Relaxed structures from a DFT study of a Si dangling bond (backed by three Si, a centre of the Pb family) near the interface of Si4O5N2 on Si(001)

They can include metastable forms and reference structures, such as a clean host or a free molecule. Learned potentials proposed many of the starting structures, and made any amorphous part.

A reaction's end (H6N22O54Si154), relaxed in r2SCAN:
236
Lattice="11.5491 0 0 0 11.5491 0 -0.5436 -0.5228 28.8671" pbc="T T T"
O 10.908 7.298 0.168
O 3.301 11.326 0.315
O 0.392 11.351 0.292
Si 10.298 11.42 0.49
Si 2.195 3.558 0.649
Si 9.294 3.847 0.573
O 5.146 6.024 0.587
Si 4.568 7.535 0.647
Si 4.943 11.253 0.619
Si 5.198 3.284 0.824
Si 9.461 7.451 1.004
Si 2.268 7.59 1.006
Si 1.843 11.352 1.112
Si 9.556 1.789 1.805
O 5.546 8.072 1.837
Si 5.466 5.238 2.033
Si 1.786 5.527 2.012
Si 9.545 9.584 1.954
Si 5.481 1.455 2.129
Si 1.832 1.826 2.224
Si 9.368 5.52 2.229
Si 5.527 9.664 2.281
Si 1.813 9.424 2.371
Si 7.577 1.72 3.255
Si 11.348 1.858 3.403
Si 7.379 5.608 3.415
Si 11.397 5.561 3.42
Si 7.608 9.656 3.382
Si 3.64 5.561 3.498
Si 11.332 9.457 3.506
Si 3.69 1.723 3.623
Si 3.681 9.567 3.733
Si 7.486 3.648 4.724
Si 7.487 7.614 4.697
Si 7.573 -0.064 4.812
Si 11.371 3.703 4.848
Si 11.347 7.5 4.804
Si 11.355 11.449 4.776
Si 3.688 3.686 4.904
Si 3.689 7.513 4.867
Si 3.632 11.448 5.046
Si 9.404 3.699 6.147
Si 9.395 7.535 6.125
Si 1.658 -0.113 6.248
Si 9.468 -0.104 6.184
Si 1.736 3.682 6.226
Si 5.632 3.671 6.204
Si 1.726 7.534 6.18
Si 5.631 7.558 6.179
Si 5.649 11.428 6.216
Si 5.638 5.624 7.54
Si 9.403 5.627 7.521
Si 1.698 9.475 7.53
Si 5.608 9.484 7.546
Si 9.432 9.48 7.499
Si 1.713 1.784 7.605
Si 5.615 1.771 7.587
Si 9.444 1.797 7.559
Si 1.734 5.626 7.569
Si 3.668 1.758 8.914
Si 7.527 1.767 8.934
Si 11.351 1.784 8.949
Si 3.69 5.633 8.905
Si 7.523 5.622 8.935
Si 11.334 5.631 8.903
Si 3.639 9.497 8.865
Si 7.529 9.491 8.903
Si 11.342 9.486 8.894
Si 3.65 7.595 10.245
Si -0.191 -0.157 10.299
Si 3.646 -0.163 10.274
Si 7.517 -0.15 10.307
Si 3.676 3.682 10.256
Si 7.517 3.682 10.279
Si 11.352 3.705 10.28
Si 7.519 7.573 10.259
Si 11.354 7.58 10.252
Si 5.558 -0.153 11.643
Si 9.431 3.638 11.63
Si 1.749 3.686 11.611
Si 5.59 3.687 11.63
Si 1.725 7.554 11.629
Si 9.443 7.589 11.61
Si 5.58 7.654 11.595
Si 1.746 -0.166 11.672
Si 9.442 -0.152 11.677
Si 5.535 5.699 12.85
Si 9.482 5.611 12.851
Si 1.703 1.785 13.015
Si 5.551 1.752 13.015
Si 1.748 5.6 12.964
Si 1.754 9.452 13.046
Si 9.427 9.48 13.039
Si 9.451 1.749 13.076
Si 5.602 9.528 13.079
Si 7.514 5.769 14.048
Si -0.212 5.458 14.268
Si 3.693 5.709 14.312
Si 7.47 1.737 14.388
Si 3.623 1.88 14.384
Si -0.198 9.431 14.379
Si -0.169 1.7 14.474
Si 3.682 9.453 14.463
Si 7.543 9.6 14.492
Si 7.334 3.863 15.314
Si -0.117 7.394 15.541
Si 3.323 -0.079 15.634
Si 7.529 7.542 15.598
Si 3.599 3.835 15.738
Si -0.095 -0.263 15.827
Si -0.255 3.616 15.841
Si 3.714 7.514 15.887
Si 7.727 -0.031 16.027
H 4.728 0.11 16.407
Si 9.085 3.871 16.769
Si 5.612 4.447 16.811
Si 9.498 7.098 16.783
Si 5.769 6.807 16.951
Si 1.683 6.877 16.951
Si 1.703 4.372 17.064
Si 1.748 10.74 17.102
N 9.307 5.442 17.419
Si 5.87 -0.07 17.491
Si 9.764 -0.054 17.473
O 8.326 2.802 17.837
O 5.393 10.095 18.225
O 1.371 7.675 18.346
O 6.016 3.946 18.364
N 9.783 7.643 18.424
O 10.249 1.127 18.528
N 5.734 1.326 18.501
O 2.008 3.664 18.525
O 6.293 6.978 18.506
O 9.492 10.24 18.468
Si 6.935 2.643 18.666
Si 9.721 6.016 18.958
Si 1.85 -0.089 19.31
Si 9.402 8.943 19.434
O 11.148 5.451 19.476
N 3.577 -0.114 19.604
O 3.434 8.634 19.587
Si 4.42 9.921 19.569
Si 1.821 8.338 19.742
Si 4.554 1.296 19.829
N 1.066 1.467 19.919
Si 7.148 7.066 19.886
Si 10.891 1.315 20.027
Si 1.937 3.015 20.014
N 7.805 8.674 20.011
N 8.495 5.925 20.127
N 1.215 9.958 20.115
O 7.405 2.366 20.179
N 3.501 2.513 20.573
O 7.559 -0.292 20.804
Si 0.461 5.688 20.84
O 1.376 7.087 20.777
O 10.37 9.027 20.784
O 5.422 9.708 20.819
O 10.622 -0.015 20.895
O 10.166 2.491 20.892
H 6.154 6.841 20.935
O 1.336 4.27 20.958
Si 7.027 9.747 21.076
Si -0.09 10.188 21.203
Si 7.057 1.19 21.272
N 5.375 1.144 21.384
Si 9.019 5.635 21.736
N 10.752 5.848 22.042
H 2.896 0.526 22.097
Si 3.878 1.613 22.093
O 8.632 4.142 22.225
Si 9.277 2.664 22.264
O 8.029 1.632 22.484
O 8.1 6.685 22.564
O 7.331 9.27 22.607
O 0.511 10.396 22.706
Si 7.235 7.814 23.321
O 5.645 7.434 23.366
O 10.211 2.448 23.556
O 3.94 2.058 23.66
Si 10.962 6.156 23.727
H 1.233 4.696 23.763
O 10.807 7.743 24.077
Si 1.006 10.902 24.188
H 7.078 4.379 24.339
N 0.863 5.457 24.318
O 3.228 8.096 24.337
O 2.52 -0.066 24.379
O 9.647 5.532 24.468
O 0.073 0.573 24.679
Si 4.708 7.516 24.685
Si 3.581 1.045 24.926
Si 10.49 1.682 24.95
N 7.838 7.75 24.924
N 0.879 9.489 25.14
N 7.109 4.953 25.17
Si 8.385 6.086 25.323
Si 10.906 8.758 25.345
O 4.919 0.28 25.422
O 4.601 6.03 25.368
O 9.79 9.922 25.423
Si 2.199 8.507 25.545
O 9.201 0.931 25.585
N 5.38 8.622 25.82
O 10.973 2.811 25.987
Si 1.35 5.554 25.972
Si 7.061 8.835 26.035
N 7.273 10.557 26.019
O 3.028 1.953 26.145
Si 5.731 5.147 26.165
O 1.81 7.082 26.218
Si 8.9 11.025 26.231
O 2.478 4.475 26.4
Si 5.935 -0.076 26.654
O 10.874 7.923 26.726
O 2.963 9.385 26.655
N 5.097 3.675 26.793
N 8.868 6.157 26.949
Si 3.403 3.292 27.018
N 0.008 5.267 27.019
Si 4.457 9.105 27.171
O 6.494 1.302 27.303
Si -0.397 3.63 27.359
O 6.29 6.039 27.414
Si 10.456 6.519 27.431
O 7.454 8.386 27.553
O 9.228 11.024 27.824
Si 6.082 2.757 27.925
Si 7.622 6.799 27.949
N 5.102 10.542 27.88
O 0.727 2.832 28.191
O 4.377 7.891 28.218
O 9.902 3.617 28.35
O 7.438 3.452 28.466
H 1.203 7.317 28.52
N 3.192 2.99 28.732

A reaction's end (H6N22O54Si154), relaxed in r2SCAN:
236
Lattice="11.5491 0 0 0 11.5491 0 -0.5436 -0.5228 28.8671" pbc="T T T"
O 10.917 7.291 0.161
O 3.311 11.327 0.322
O 0.404 11.354 0.296
Si 10.309 11.414 0.503
Si 9.302 3.84 0.56
O 5.154 6.025 0.587
Si 4.578 7.536 0.649
Si 4.954 11.255 0.622
Si 2.2 3.561 0.66
Si 5.197 3.282 0.824
Si 9.475 7.448 1.004
Si 2.279 7.588 1.011
Si 1.853 11.354 1.117
Si 9.57 1.788 1.806
O 5.564 8.072 1.832
Si 5.479 5.236 2.031
Si 1.802 5.528 2.022
Si 9.564 9.579 1.961
Si 5.495 1.457 2.132
Si 1.847 1.827 2.232
Si 9.39 5.513 2.221
Si 5.545 9.664 2.279
Si 1.827 9.424 2.372
Si 7.594 1.72 3.256
Si 11.362 1.859 3.407
Si 7.4 5.602 3.408
Si 11.412 5.558 3.423
Si 7.627 9.653 3.383
Si 3.659 5.561 3.501
Si 11.35 9.455 3.51
Si 3.708 1.724 3.628
Si 3.699 9.568 3.731
Si 7.509 3.648 4.726
Si 7.512 7.609 4.693
Si 7.595 -0.066 4.812
Si 11.368 7.498 4.806
Si 11.374 11.448 4.779
Si 3.711 3.687 4.909
Si 11.39 3.702 4.854
Si 3.71 7.515 4.864
Si 3.653 11.447 5.046
Si 9.42 7.533 6.126
Si 1.68 -0.113 6.248
Si 9.489 -0.106 6.187
Si 1.759 3.684 6.231
Si 5.659 3.672 6.206
Si 9.427 3.7 6.155
Si 1.749 7.535 6.178
Si 5.654 7.559 6.17
Si 5.671 11.426 6.214
Si 5.668 5.63 7.533
Si 9.435 5.631 7.529
Si 1.724 9.475 7.528
Si 5.633 9.48 7.541
Si 9.46 9.477 7.502
Si 1.739 1.782 7.607
Si 5.641 1.768 7.584
Si 9.468 1.794 7.564
Si 1.761 5.631 7.57
Si 3.697 1.756 8.913
Si 7.551 1.762 8.936
Si 3.723 5.636 8.896
Si 7.55 5.637 8.933
Si 11.369 5.636 8.916
Si 3.666 9.496 8.86
Si 7.553 9.487 8.898
Si 11.373 9.485 8.896
Si -0.17 1.783 8.951
Si 3.71 3.688 10.244
Si 3.688 7.593 10.238
Si -0.153 -0.16 10.302
Si 3.682 -0.167 10.272
Si 7.539 -0.163 10.306
Si -0.158 3.702 10.284
Si 7.536 3.693 10.257
Si -0.156 7.588 10.267
Si 7.55 7.584 10.273
Si 1.798 3.677 11.614
Si 5.621 3.697 11.617
Si 9.447 3.66 11.599
Si 1.777 7.546 11.633
Si 9.48 7.613 11.625
Si 5.604 7.664 11.604
Si 1.787 -0.169 11.675
Si 5.588 -0.161 11.654
Si 9.471 -0.155 11.663
Si 9.494 5.621 12.838
Si 5.544 5.701 12.847
Si 1.799 1.776 13.025
Si 5.581 1.765 12.995
Si 9.458 1.766 13.019
Si 1.768 5.588 12.967
Si 1.859 9.446 13.046
Si 5.628 9.528 13.111
Si 9.477 9.508 13.071
Si 7.527 5.786 14.036
Si -0.21 5.431 14.254
Si 3.705 5.665 14.319
Si -0.153 1.747 14.369
Si 3.71 1.805 14.431
Si 7.502 1.756 14.361
Si -0.097 9.38 14.357
Si 3.735 9.47 14.544
Si 7.58 9.615 14.514
Si 7.332 3.877 15.287
Si -0.109 7.355 15.54
Si 0.221 -0.207 15.618
Si 7.533 7.546 15.601
Si 3.683 -0.083 15.835
Si -0.247 3.59 15.839
Si 3.612 3.784 15.75
Si 3.73 7.474 15.875
Si 7.543 0.003 16.034
H 10.472 11.248 16.561
Si 9.072 3.858 16.746
Si 5.615 4.448 16.799
Si 9.49 7.09 16.786
Si 5.771 6.801 16.95
Si 1.692 6.851 16.941
Si 1.813 0.557 17.055
Si 1.708 4.337 17.067
Si 5.521 -0.031 17.322
N 9.293 5.427 17.417
Si 9.39 0.033 17.692
O 8.285 2.745 17.767
O 1.353 7.81 18.237
O 5.347 10.121 18.228
N 5.623 1.355 18.433
O 6.043 3.967 18.351
N 9.748 7.64 18.435
O 6.272 6.972 18.51
O 9.341 10.234 18.545
O 10.183 1.119 18.609
Si 6.881 2.601 18.609
O 1.961 3.732 18.576
Si 9.685 6.002 18.958
Si 1.813 -0.036 19.305
O 11.117 5.443 19.469
Si 9.338 8.903 19.483
N 3.529 -0.102 19.623
O 3.386 8.668 19.569
Si 4.393 9.944 19.563
Si 1.776 8.38 19.681
Si 4.503 1.324 19.794
Si 7.098 7.024 19.906
N 1.011 1.501 19.994
Si 1.896 3.045 20.046
N 1.143 9.998 20.023
Si 10.855 1.333 20.111
O 7.402 2.296 20.103
N 8.465 5.903 20.13
N 7.757 8.624 20.072
N 3.459 2.53 20.582
O 1.324 7.117 20.693
O 7.529 -0.316 20.816
Si 0.427 5.708 20.827
O 10.345 9.024 20.795
O 5.373 9.701 20.829
O 10.115 2.514 20.939
H 6.096 6.759 20.938
O 10.576 -0.008 20.957
O 1.307 4.304 20.995
Si 6.973 9.734 21.098
Si 7.022 1.176 21.24
Si -0.11 10.192 21.186
N 5.344 1.16 21.343
Si 8.992 5.644 21.742
N 10.726 5.866 22.036
H 2.88 0.525 22.099
Si 3.858 1.614 22.08
Si 9.209 2.682 22.297
O 8.579 4.165 22.253
O 7.96 1.65 22.469
O 8.085 6.712 22.556
O 7.28 9.285 22.637
O 0.558 10.358 22.666
Si 7.215 7.82 23.333
O 5.63 7.418 23.375
O 10.134 2.463 23.592
O 3.938 2.052 23.651
H 1.243 4.731 23.732
Si 10.947 6.165 23.722
O 10.791 7.751 24.07
Si 1.007 10.89 24.158
H 7.063 4.389 24.338
N 0.851 5.465 24.308
O 3.22 8.096 24.339
O 2.511 -0.065 24.379
O 9.636 5.54 24.466
O 0.041 0.556 24.598
Si 4.697 7.514 24.694
Si 3.578 1.044 24.92
N 7.827 7.751 24.931
Si 10.485 1.671 24.95
N 0.871 9.49 25.13
N 7.1 4.957 25.173
Si 8.375 6.089 25.327
Si 10.899 8.759 25.343
O 4.915 0.278 25.419
O 4.589 6.032 25.385
O 9.783 9.92 25.431
Si 2.189 8.507 25.546
O 9.213 0.928 25.625
N 5.371 8.626 25.822
O 11.031 2.779 25.979
Si 1.344 5.551 25.962
Si 7.052 8.836 26.043
N 7.27 10.558 26.026
O 3.028 1.952 26.141
Si 5.725 5.15 26.173
O 1.804 7.079 26.216
Si 8.898 11.017 26.25
O 2.471 4.471 26.393
Si 5.931 -0.074 26.653
O 10.876 7.916 26.718
O 2.951 9.385 26.659
N 5.093 3.676 26.795
Si 3.399 3.291 27.016
N 0.001 5.257 27.006
N 8.864 6.159 26.95
Si 4.447 9.11 27.173
O 6.493 1.304 27.3
Si -0.391 3.616 27.348
O 6.289 6.039 27.421
Si 10.456 6.512 27.424
O 7.447 8.387 27.561
O 9.224 11 27.841
Si 6.078 2.757 27.927
N 5.098 10.546 27.878
Si 7.621 6.8 27.955
O 0.719 2.837 28.213
O 4.373 7.895 28.22
O 9.88 3.588 28.3
O 7.427 3.454 28.483
H 1.214 7.307 28.523
N 3.191 2.99 28.731

A reaction's end (H6N22O54Si154), relaxed in r2SCAN:
236
Lattice="11.5491 0 0 0 11.5491 0 -0.5436 -0.5228 28.8671" pbc="T T T"
O 10.918 7.29 0.164
O 3.31 11.329 0.32
O 0.402 11.357 0.293
Si 10.308 11.419 0.496
Si 9.303 3.842 0.564
O 5.152 6.023 0.589
Si 4.577 7.535 0.649
Si 4.953 11.254 0.62
Si 2.199 3.559 0.655
Si 5.198 3.281 0.823
Si 9.474 7.449 1.003
Si 2.276 7.588 1.008
Si 1.852 11.356 1.113
Si 9.567 1.79 1.807
O 5.558 8.071 1.837
Si 5.475 5.235 2.032
Si 1.797 5.528 2.017
Si 9.559 9.582 1.955
Si 5.491 1.456 2.133
Si 1.843 1.828 2.231
Si 9.384 5.515 2.224
Si 5.539 9.664 2.279
Si 1.821 9.426 2.367
Si 7.589 1.723 3.259
Si 11.358 1.861 3.408
Si 7.394 5.605 3.41
Si 11.409 5.561 3.423
Si 7.622 9.656 3.381
Si 3.653 5.563 3.5
Si 11.345 9.46 3.506
Si 3.702 1.726 3.627
Si 3.69 9.573 3.727
Si 7.501 3.652 4.729
Si 7.503 7.614 4.694
Si 7.587 -0.065 4.813
Si 11.361 7.504 4.803
Si 11.367 11.451 4.778
Si 3.703 3.69 4.909
Si 11.384 3.706 4.854
Si 3.7 7.522 4.859
Si 3.644 11.449 5.045
Si 9.413 7.539 6.125
Si 1.671 -0.11 6.249
Si 9.482 -0.103 6.187
Si 1.751 3.688 6.231
Si 5.648 3.677 6.21
Si 9.419 3.705 6.157
Si 1.741 7.542 6.176
Si 5.641 7.568 6.167
Si 5.661 11.428 6.213
Si 5.648 5.643 7.53
Si 9.425 5.638 7.529
Si 1.715 9.479 7.53
Si 5.622 9.486 7.545
Si 9.45 9.482 7.504
Si 1.73 1.786 7.607
Si 5.628 1.768 7.585
Si 9.458 1.798 7.564
Si 1.752 5.638 7.567
Si 3.685 1.755 8.917
Si 7.539 1.766 8.934
Si 3.705 5.644 8.903
Si 11.363 5.647 8.914
Si 7.531 5.659 8.921
Si 3.654 9.499 8.867
Si 7.544 9.497 8.903
Si 11.364 9.489 8.898
Si 11.37 1.788 8.95
Si 3.696 3.688 10.245
Si 7.5 3.713 10.231
Si -0.166 -0.154 10.302
Si 3.669 -0.167 10.283
Si 7.529 -0.154 10.314
Si -0.167 3.71 10.277
Si -0.163 7.596 10.274
Si 3.671 7.599 10.252
Si 7.54 7.594 10.278
Si 9.413 3.707 11.549
Si 1.784 3.675 11.617
Si 5.604 3.699 11.62
Si 9.474 7.633 11.632
Si 5.593 7.668 11.61
Si 1.767 -0.182 11.683
Si 5.576 -0.158 11.662
Si 9.466 -0.141 11.672
Si 1.76 7.561 11.656
Si 9.478 5.633 12.836
Si 5.54 5.703 12.849
Si 1.802 1.761 13.031
Si 5.575 1.768 13.004
Si 9.391 1.831 12.96
Si 1.764 5.587 12.969
Si 1.831 9.457 13.091
Si 5.624 9.528 13.116
Si 9.463 9.52 13.09
Si 7.518 5.784 14.047
Si -0.217 5.408 14.243
Si -0.204 1.931 14.26
Si 3.702 5.671 14.321
Si 7.491 1.739 14.374
Si -0.127 9.361 14.403
Si 3.707 1.798 14.451
Si 7.566 9.633 14.523
Si 3.734 9.47 14.55
H 11.005 0.568 14.973
Si 7.336 3.866 15.29
Si -0.12 7.315 15.539
Si 7.532 7.554 15.6
Si 3.627 3.792 15.751
Si 3.736 -0.096 15.851
Si -0.253 3.604 15.881
Si 3.735 7.474 15.885
Si 7.661 -0.005 16.056
Si -0.011 10.962 16.131
Si 9.062 3.854 16.764
Si 5.631 4.442 16.811
Si 9.483 7.082 16.793
Si 1.693 6.856 16.943
Si 1.793 0.365 17.034
Si 5.78 6.797 16.959
Si 1.731 4.345 17.075
Si 5.599 -0.042 17.323
N 9.289 5.423 17.423
Si 9.69 -0.096 17.552
O 8.309 2.752 17.792
O 1.349 7.812 18.237
O 5.38 10.113 18.228
N 5.656 1.343 18.44
O 6.055 3.952 18.358
N 9.754 7.635 18.435
O 6.282 6.966 18.517
O 10.238 1.09 18.571
Si 6.906 2.592 18.624
O 1.98 3.686 18.559
O 9.338 10.234 18.555
Si 9.695 6 18.962
Si 1.835 -0.023 19.326
O 11.131 5.443 19.465
O 3.398 8.668 19.548
Si 9.349 8.909 19.478
N 3.551 -0.106 19.616
Si 4.414 9.938 19.554
Si 1.787 8.386 19.679
Si 4.532 1.315 19.797
Si 7.112 7.019 19.913
N 1.029 1.493 20.003
Si 1.913 3.033 20.048
N 1.163 10.005 20.03
Si 10.86 1.318 20.077
O 7.41 2.301 20.125
N 8.477 5.895 20.134
N 7.772 8.615 20.08
N 3.48 2.522 20.58
O 1.34 7.118 20.689
O 7.54 -0.326 20.831
Si 0.443 5.709 20.823
O 10.365 9.017 20.791
O 5.384 9.688 20.827
O 10.124 2.504 20.91
H 6.109 6.749 20.942
O 10.587 -0.009 20.952
O 1.327 4.306 20.979
Si 6.984 9.725 21.1
Si 7.041 1.167 21.25
Si -0.103 10.193 21.186
N 5.361 1.15 21.351
Si 9.007 5.634 21.744
N 10.741 5.862 22.035
H 2.895 0.517 22.097
Si 3.873 1.607 22.08
Si 9.235 2.668 22.28
O 8.605 4.152 22.252
O 7.985 1.64 22.475
O 8.094 6.696 22.561
O 7.285 9.273 22.641
O 0.559 10.36 22.67
Si 7.222 7.808 23.332
O 5.637 7.404 23.376
O 10.17 2.449 23.57
O 3.945 2.048 23.651
H 1.243 4.716 23.74
Si 10.957 6.16 23.722
O 10.799 7.745 24.073
Si 1.014 10.886 24.161
H 7.073 4.377 24.343
N 0.86 5.46 24.309
O 3.226 8.088 24.34
O 2.52 -0.072 24.378
O 9.646 5.533 24.466
O 0.057 0.552 24.62
Si 4.704 7.507 24.694
Si 3.584 1.04 24.918
Si 10.492 1.667 24.942
N 7.834 7.743 24.931
N 0.878 9.484 25.13
N 7.107 4.95 25.175
Si 8.383 6.082 25.326
Si 10.906 8.755 25.344
O 4.922 0.275 25.42
O 4.595 6.026 25.387
O 9.789 9.915 25.43
Si 2.196 8.501 25.546
O 9.213 0.924 25.605
N 5.378 8.62 25.822
O 11.015 2.782 25.977
Si 1.35 5.547 25.964
Si 7.059 8.831 26.04
N 7.275 10.553 26.025
O 3.032 1.947 26.14
Si 5.732 5.144 26.173
O 1.81 7.075 26.218
Si 8.902 11.017 26.241
O 2.476 4.466 26.395
Si 5.937 -0.078 26.653
O 10.88 7.914 26.721
O 2.958 9.379 26.658
N 5.098 3.67 26.796
Si 3.404 3.285 27.015
N 0.006 5.255 27.009
N 8.87 6.153 26.951
Si 4.454 9.105 27.172
O 6.498 1.299 27.303
Si -0.392 3.615 27.347
O 6.294 6.033 27.423
Si 10.46 6.51 27.426
O 7.452 8.383 27.559
O 9.228 11.012 27.834
Si 6.081 2.752 27.928
N 5.102 10.543 27.878
Si 7.626 6.796 27.953
O 0.721 2.83 28.206
O 4.38 7.892 28.221
O 9.886 3.593 28.312
O 7.43 3.451 28.482
H 1.213 7.308 28.52
N 3.192 2.986 28.731

A reaction's end (H6N22O54Si154), relaxed in r2SCAN:
236
Lattice="11.5491 0 0 0 11.5491 0 -0.5436 -0.5228 28.8671" pbc="T T T"
O 10.912 7.293 0.162
O 3.305 11.324 0.322
O 0.397 11.35 0.297
Si 10.302 11.418 0.497
Si 9.298 3.843 0.566
O 5.15 6.023 0.589
Si 4.573 7.534 0.65
Si 4.947 11.252 0.623
Si 2.196 3.558 0.652
Si 5.196 3.283 0.823
Si 9.467 7.448 1.002
Si 2.273 7.587 1.011
Si 1.846 11.351 1.118
Si 9.561 1.789 1.808
O 5.554 8.071 1.836
Si 5.471 5.235 2.035
Si 1.792 5.525 2.019
Si 9.552 9.58 1.958
Si 5.485 1.457 2.132
Si 1.837 1.827 2.23
Si 9.377 5.515 2.226
Si 5.534 9.662 2.284
Si 1.817 9.421 2.375
Si 7.583 1.72 3.261
Si 11.352 1.858 3.409
Si 7.389 5.603 3.415
Si 11.402 5.558 3.425
Si 7.616 9.652 3.388
Si 3.648 5.559 3.503
Si 11.338 9.454 3.511
Si 3.696 1.723 3.628
Si 3.688 9.565 3.736
Si 7.495 3.648 4.733
Si 7.497 7.609 4.703
Si 7.582 -0.067 4.817
Si 11.354 7.498 4.81
Si 11.361 11.447 4.781
Si 3.697 3.685 4.913
Si 11.377 3.702 4.857
Si 3.697 7.512 4.871
Si 3.64 11.446 5.049
Si 9.405 7.531 6.135
Si 9.476 -0.107 6.191
Si 1.744 3.682 6.235
Si 5.642 3.671 6.214
Si 9.413 3.7 6.161
Si 1.733 7.533 6.184
Si 5.638 7.555 6.183
Si 5.656 11.425 6.22
Si 1.666 11.435 6.252
Si 9.417 5.629 7.539
Si 1.707 9.474 7.534
Si 9.443 9.478 7.508
Si 1.722 1.78 7.611
Si 5.624 1.766 7.592
Si 9.453 1.792 7.57
Si 1.743 5.628 7.576
Si 5.647 5.626 7.551
Si 5.616 9.481 7.55
Si 3.678 1.754 8.92
Si 7.535 1.76 8.943
Si 3.696 5.633 8.914
Si 7.532 5.63 8.948
Si 11.352 5.632 8.925
Si 3.647 9.496 8.869
Si 7.536 9.49 8.909
Si 11.355 9.485 8.903
Si 11.363 1.78 8.958
Si -0.176 -0.161 10.311
Si 3.658 -0.168 10.283
Si 7.523 -0.159 10.319
Si -0.176 3.697 10.294
Si 3.683 3.678 10.26
Si 7.52 3.683 10.276
Si -0.175 7.587 10.272
Si 3.659 7.597 10.253
Si 7.53 7.583 10.28
Si 9.435 3.646 11.618
Si 1.77 3.66 11.636
Si 5.596 3.687 11.63
Si 9.461 7.608 11.629
Si 5.582 7.662 11.609
Si 1.762 -0.17 11.687
Si 5.564 -0.159 11.662
Si 9.455 -0.154 11.683
Si 1.747 7.561 11.654
Si 9.479 5.615 12.843
Si 5.535 5.697 12.849
Si 5.561 1.76 13.018
Si 1.754 5.589 12.963
Si 1.745 1.757 13.06
Si 9.442 1.762 13.057
Si 1.802 9.464 13.08
Si 5.614 9.525 13.112
Si 9.447 9.496 13.076
Si 7.514 5.777 14.044
Si -0.215 5.44 14.251
Si 3.692 5.675 14.311
Si -0.185 1.71 14.442
Si 7.479 1.726 14.383
Si 3.672 1.813 14.439
Si -0.153 9.421 14.4
Si 3.712 9.461 14.529
Si 7.554 9.626 14.516
Si 7.327 3.86 15.288
Si -0.127 7.365 15.529
Si 7.527 7.55 15.594
Si 3.61 3.809 15.75
Si -0.185 -0.236 15.812
Si 3.734 -0.099 15.82
Si -0.265 3.614 15.838
Si 3.732 7.475 15.877
Si 7.62 -0.013 16.06
Si 9.065 3.859 16.751
Si 5.621 4.446 16.803
Si 9.486 7.085 16.778
Si 1.681 6.881 16.932
Si 1.746 0.173 17.03
H 1.729 1.672 17.044
Si 5.778 6.799 16.951
Si 1.701 4.373 17.069
Si 5.579 -0.042 17.316
N 9.285 5.429 17.414
Si 9.679 -0.041 17.48
O 8.302 2.76 17.784
O 1.364 7.845 18.233
O 5.361 10.109 18.215
N 5.65 1.342 18.436
O 6.04 3.953 18.351
N 9.771 7.633 18.418
O 10.241 1.117 18.535
O 6.279 6.973 18.51
O 9.47 10.234 18.466
Si 6.901 2.599 18.612
O 1.98 3.709 18.555
Si 9.698 6.005 18.95
Si 1.842 -0.056 19.366
Si 9.383 8.934 19.426
O 11.13 5.439 19.461
N 3.558 -0.106 19.622
O 3.411 8.664 19.566
Si 4.425 9.936 19.558
Si 1.802 8.372 19.692
Si 4.539 1.317 19.8
Si 7.133 7.058 19.889
Si 10.865 1.322 20.039
N 1.043 1.485 19.956
Si 1.921 3.036 20.034
N 7.795 8.661 20.017
O 7.404 2.318 20.116
N 8.481 5.919 20.125
N 1.181 9.988 20.06
N 3.483 2.523 20.576
O 1.352 7.099 20.683
O 7.556 -0.305 20.808
Si 0.441 5.698 20.82
O 10.366 9.025 20.769
O 5.408 9.7 20.819
O 10.599 -0.006 20.915
O 10.144 2.503 20.894
H 6.139 6.828 20.938
O 1.322 4.291 20.978
Si 7.013 9.741 21.073
Si 7.048 1.181 21.241
Si -0.108 10.194 21.186
N 5.367 1.156 21.353
Si 9.009 5.643 21.733
N 10.744 5.867 22.031
H 2.899 0.522 22.094
Si 3.878 1.612 22.081
O 8.619 4.154 22.228
Si 9.253 2.672 22.264
O 8 1.647 22.461
O 8.095 6.693 22.561
O 7.317 9.271 22.608
O 0.535 10.374 22.675
Si 7.228 7.817 23.322
O 5.639 7.43 23.369
O 10.181 2.451 23.559
O 3.946 2.051 23.651
H 1.241 4.717 23.742
Si 10.957 6.163 23.719
O 10.798 7.749 24.07
Si 1.007 10.894 24.166
H 7.072 4.382 24.336
N 0.859 5.463 24.308
O 3.225 8.096 24.336
O 2.516 -0.066 24.372
O 9.644 5.536 24.461
O 0.057 0.561 24.631
Si 4.705 7.516 24.688
Si 3.581 1.042 24.919
Si 10.488 1.676 24.94
N 7.834 7.751 24.924
N 0.876 9.488 25.128
N 7.106 4.955 25.168
Si 8.382 6.087 25.32
Si 10.903 8.759 25.342
O 4.916 0.275 25.422
O 4.597 6.031 25.373
O 9.787 9.921 25.428
Si 2.195 8.506 25.543
O 9.207 0.929 25.596
N 5.376 8.623 25.822
O 10.999 2.794 25.976
Si 1.347 5.552 25.964
Si 7.058 8.835 26.037
N 7.272 10.557 26.023
O 3.028 1.953 26.137
Si 5.73 5.148 26.166
O 1.808 7.08 26.215
Si 8.899 11.023 26.238
O 2.475 4.472 26.393
Si 5.932 -0.077 26.655
O 10.877 7.919 26.719
O 2.957 9.384 26.655
N 5.095 3.675 26.792
N 8.867 6.157 26.945
Si 3.401 3.29 27.014
N 0.004 5.26 27.009
Si 4.452 9.105 27.173
O 6.492 1.302 27.301
Si -0.395 3.621 27.349
O 6.29 6.038 27.415
Si 10.456 6.514 27.424
O 7.452 8.385 27.555
O 9.228 11.018 27.831
Si 6.079 2.757 27.926
Si 7.623 6.798 27.949
N 5.099 10.542 27.881
O 0.723 2.833 28.197
O 4.374 7.891 28.22
O 9.891 3.6 28.323
O 7.432 3.452 28.474
H 1.21 7.309 28.524
N 3.19 2.989 28.729
